Relaxed crystal structures

Pt2SiAs (P21/m), relaxed in r2SCAN:
{"group": "P2_1/m", "cell": {"a": 5.463, "b": 3.613, "c": 7.167, "beta": 104.39}, "sites": [["Pt", "2e", 0.9275, 0.25, 0.2544], ["Pt", "2e", 0.4526, 0.25, 0.3361], ["Si", "2e", 0.2136, 0.25, 0.5806], ["As", "2e", 0.779, 0.25, 0.8819]]}

Pt2BeSi (Pmn21), relaxed in r2SCAN:
{"group": "Pmn2_1", "cell": {"a": 3.225, "b": 5.419, "c": 6.219}, "sites": [["Pt", "2a", 0, 0.7522, 0.194], ["Pt", "2a", 0, 0.2587, 0.2898], ["Si", "2a", 0, 0.9188, 0.553], ["Be", "2a", 0, 0.4291, 0.9306]]}

Pt16Si15As (Pm), relaxed in r2SCAN:
{"group": "Pm", "cell": {"a": 11.29, "b": 7.253, "c": 5.958, "beta": 90.1}, "sites": [["Pt", "1a", 0.4965, 0, 0.1938], ["Pt", "1a", 0.9886, 0, 0.192], ["Pt", "1a", 0.2485, 0, 0.2912], ["Pt", "1a", 0.7427, 0, 0.3081], ["Pt", "1b", 0.4963, 0.5, 0.1928], ["Pt", "1b", 0.9957, 0.5, 0.2043], ["Pt", "1b", 0.245, 0.5, 0.3045], ["Pt", "1b", 0.7463, 0.5, 0.3061], ["Pt", "2c", -0.003, 0.2622, 0.8167], ["Pt", "2c", 0.5042, 0.2493, 0.8056], ["Pt", "2c", 0.2557, 0.2569, 0.6958], ["Pt", "2c", 0.7512, 0.2497, 0.695], ["As", "1a", 0.0888, 0, 0.5857], ["Si", "1a", 0.587, 0, 0.5828], ["Si", "1a", 0.3396, 0, 0.9123], ["Si", "1a", 0.835, 0, 0.9189], ["Si", "1b", 0.089, 0.5, 0.5871], ["Si", "1b", 0.5881, 0.5, 0.5818], ["Si", "1b", 0.3393, 0.5, 0.9204], ["Si", "1b", 0.8393, 0.5, 0.9187], ["Si", "2c", 0.4112, 0.2513, 0.4159], ["Si", "2c", 0.9073, 0.2519, 0.4194], ["Si", "2c", 0.1592, 0.2508, 0.0805], ["Si", "2c", 0.6597, 0.2503, 0.0841]]}
